Relaxed structures from a DFT study of these cases:
- Al on Zn's site with added H near the interface of amorphous HfO2 on amorphous InGaZn4O7
- Al on Zn's site near the interface of amorphous HfO2 on amorphous InGaZn4O7

They can include metastable forms and reference structures, such as a clean host or a free molecule. Learned potentials proposed many of the starting structures, and made any amorphous part.

A periodic cell (AlGa11HHf40In11O157Zn43, charge +2), relaxed in HSE06:
264
Lattice="11 0 0 0 11 0 0 0 26.5684" pbc="T T T"
O 4.396 8.608 0.088
O 10.956 7.118 0.55
O 2.944 6.477 0.615
In 1.521 2.517 0.829
O 6.776 8.97 0.899
O 9.717 9.501 0.898
Zn 0.161 10.8 1.032
Zn 7.325 7.098 1.085
O 6.152 5.544 1.31
Zn 5.893 1.787 1.426
O 1.322 4.474 1.446
Zn 2.84 8.384 1.354
O 1.849 9.97 1.512
O 5.155 10.972 1.519
In 7.982 10.514 1.551
Zn 4.396 6.024 1.928
O 10.888 1.593 2.001
Zn 3.318 0.058 2.176
Zn 10.166 7.922 2.172
O 7.827 1.427 2.278
O 2.631 1.867 2.475
Zn 5.536 9.167 2.465
O 5.415 3.21 2.623
O 8.896 4.123 2.649
Ga 9.315 2.366 2.712
Zn 6.918 4.366 2.674
O 8.425 7.221 2.768
O 4.224 7.833 2.809
Zn 1.473 5.166 3.2
O 3.451 5.444 3.603
O 7.032 9.948 3.579
Zn 0.986 1.844 3.719
In 3.732 3.216 3.727
O 0.103 6.483 3.669
O 10.238 9.147 3.937
O 3.963 10.582 4.05
In 9.053 5.672 4.096
Zn 8.171 8.596 4.335
Zn 5.769 0.194 4.431
O 1.728 3.525 4.435
O 9.954 1.889 4.463
Ga 3.66 7.113 4.49
O 7.1 4.862 4.607
O 2.181 8.332 4.616
Zn 10.089 10.951 4.628
Ga 0.392 7.926 4.777
O 1.233 0.283 5.135
O 4.996 2.067 5.053
Ga 2.703 10.026 5.188
Zn 6.34 3.364 5.459
O 8.259 7.17 5.651
O 5.027 7.408 5.671
Zn 1.021 4.619 5.924
O 10.024 4.922 5.862
Zn 6.495 6.157 6.002
Zn 9.537 3.025 6.064
O 8.89 10.547 6.091
O 2.282 6.022 6.338
O 5.994 10.86 6.461
O 0.044 7.931 6.584
Ga 1.132 1.27 6.712
Zn 4.617 1.313 6.765
O 7.74 2.45 6.766
Zn 5.308 8.972 6.789
O 5.375 4.547 6.88
O 3.276 9.494 6.901
Ga 7.664 0.555 6.978
O 0.399 2.914 6.957
Zn 10.085 9.56 7.205
In 9.447 6.502 7.281
Zn 3.702 5.298 7.435
O 2.82 1.106 7.45
Zn 1.991 7.602 7.54
O 0.165 0.158 7.853
O 7.672 5.508 8.04
In 6.597 3.682 8.39
O 6.266 8.317 8.395
O 5.239 2.058 8.493
Ga 2.686 10.407 8.501
O 9.228 8.406 8.608
Zn 0.598 3.835 8.728
O 7.796 0.285 8.803
O 10.714 5.597 8.763
O 3.514 6.827 8.801
O 2.558 4.112 8.943
O 1.56 8.969 8.933
Zn 3.323 2.354 9.213
Zn 5.753 0.543 9.513
Ga 0.357 0.85 9.554
In 6.756 6.468 9.614
Zn 4.546 8.279 9.577
O 4.256 10.224 9.597
In 7.529 9.351 9.807
O 2.172 0.733 9.905
O 10.694 2.487 9.864
In 10.736 8.785 9.952
O 5.354 4.946 10.073
O 7.361 3.206 10.412
In 3.313 5.487 10.412
Zn 8.123 1.432 10.499
Ga 10.325 5.882 10.498
O 10.784 10.664 10.8
O 8.495 6.15 10.883
O 6.084 7.978 10.906
O 6.819 0.033 11.085
O 4.071 2.193 11.071
O 0.562 7.215 11.055
Zn 5.575 3.416 11.377
O 8.893 8.904 11.366
In 3.566 0.083 11.532
H 1.113 10.136 11.522
Zn 8.449 4.312 11.64
O 10.506 4.542 11.728
O 3.552 7.345 11.674
Zn 10.747 2.581 11.818
Al 1.921 7.893 12.018
O 1.876 9.69 11.986
O 2.407 4.737 12.173
Zn 9.439 10.568 12.235
O 9.064 1.539 12.271
Zn 2.735 2.701 12.448
Zn 8.271 7.437 12.518
Ga 5.112 8.003 12.606
O 4.802 9.819 12.643
Zn 6.465 10.81 12.997
O 1.011 1.858 13.056
Zn 0.603 5.451 13.13
O 5.17 4.026 13.204
O 6.515 7.034 13.396
O 3.733 0.993 13.463
O 8.217 4.089 13.535
O 1.477 7.275 13.582
O 6.569 1.631 13.82
Zn 3.533 4.996 13.805
O 9.579 6.676 13.806
Ga 8.298 2.265 13.884
O 10.252 9.977 13.881
Zn 0.956 0.028 13.972
Zn 6.527 5.1 13.967
O 7.286 9.576 14.267
O 2.954 3.185 14.443
Zn 10.737 8.123 14.353
O 10.967 4.343 14.649
O 4.505 8.189 14.612
Zn 4.056 10.306 14.605
Hf 4.839 2.252 14.719
O 2.157 9.803 14.946
Hf 1.136 2.771 15.082
O 9.359 1.522 15.178
Hf 9.27 5.294 15.331
Hf 2.574 7.761 15.408
O 3.044 5.798 15.474
Hf 6.551 7.864 15.52
Hf 8.817 10.281 15.451
O 7.274 5.911 15.593
O 0.975 0.961 15.768
O 4.79 0.695 16.017
O 5.084 3.808 16.041
O 0.651 7.717 16.062
O 8.51 8.323 16.131
O 8.208 3.757 16.18
O 7.604 0.43 16.579
O 10.4 9.891 16.616
O 1.845 3.391 16.854
O 5.376 6.587 16.98
O 5.883 9.12 16.974
Hf 1.404 10.322 16.991
O 9.771 5.99 17.11
O 2.949 8.787 17.134
Hf 8.773 2.091 17.219
Hf 3.387 4.715 17.206
Hf 6.614 4.716 17.368
Hf 10.23 7.949 17.527
Hf 5.867 0.087 17.681
O 10.238 3.485 18.05
O 2.014 0.749 18.178
Hf 4.511 7.941 18.18
O 10.17 0.976 18.285
O 7.257 2.857 18.292
O 3.006 6.306 18.389
Hf 0.903 2.329 18.546
O 4.907 4.301 18.507
O 0.572 9.241 18.633
O 7.673 5.818 18.721
O 8.85 8.66 18.929
O 7.454 0.278 19.041
O 4.719 9.914 18.95
O 5.111 1.522 19.21
O 2.313 3.86 19.215
Hf 9.555 5.117 19.185
O 0.189 6.683 19.19
Hf 9.299 10.627 19.61
O 5.634 7.45 19.83
Hf 4.185 3.272 20.103
Hf 1.782 5.686 20.136
Hf 7.183 2.018 20.315
Hf 7.674 7.707 20.289
O 8.632 3.638 20.369
O 0.59 2.041 20.519
Hf 1.133 8.891 20.489
Hf 4.375 0.018 20.562
O 2.683 7.565 20.732
O 2.415 10.398 20.651
O 10.907 4.677 20.767
O 8.948 1.151 20.852
O 8.95 6.395 20.933
O 10.841 10.383 21.037
O 5.894 3.447 21.11
O 3.348 1.727 21.165
O 3.521 4.962 21.237
O 8.327 9.53 21.277
O 6.152 0.558 21.453
Hf 9.964 2.766 21.596
Hf 4.698 7.386 21.687
Hf 1.584 0.842 21.878
O 4.74 9.454 21.854
O 10.956 7.947 22.034
O 6.72 7.981 22.153
O 1.375 5.878 22.339
Hf 10.173 5.91 22.491
O 5.739 5.898 22.648
O 7.85 2.564 22.674
Hf 6.613 10.035 22.694
O 1.66 3.111 22.894
Hf 9.928 9.873 22.88
O 10.822 1.146 22.979
Hf 6.513 4.081 22.985
O 1.493 9.701 22.983
Hf 2.863 4.564 23.15
O 10.274 3.953 23.231
O 8.257 5.492 23.45
O 3.585 7.357 23.372
Hf 1.546 7.667 23.445
O 8.293 10.89 23.548
O 4.587 3.474 23.623
O 2.463 0.913 23.751
O 8.864 8.264 23.773
Hf 7.112 7.096 24.099
O 5.72 0.615 24.245
Hf 0.457 2.48 24.528
O 10.958 6.732 24.478
O 6.086 8.918 24.482
Hf 7.737 1.5 24.641
O 2.436 5.691 24.808
O 10.749 9.72 24.794
Hf 4.067 1.862 24.86
Zn 9.091 4.159 24.92
O 7.145 3.566 24.969
Hf 1.831 10.426 24.978
O 9.506 2.109 25.152
O 5.606 6.126 25.249
O 2.128 8.416 25.262
Hf 3.909 7.152 25.44
O 2.36 2.938 25.514
Hf 9.856 8.107 25.649
O 10.947 4.13 25.747
O 3.65 0.026 25.786
O 8.195 7.012 25.905
O 0.835 0.901 26.034
Hf 5.552 10.186 26.052
O 7.269 0.391 26.307
Zn 5.88 4.399 26.26
O 5.058 2.616 26.405
Hf 1.084 5.648 26.384
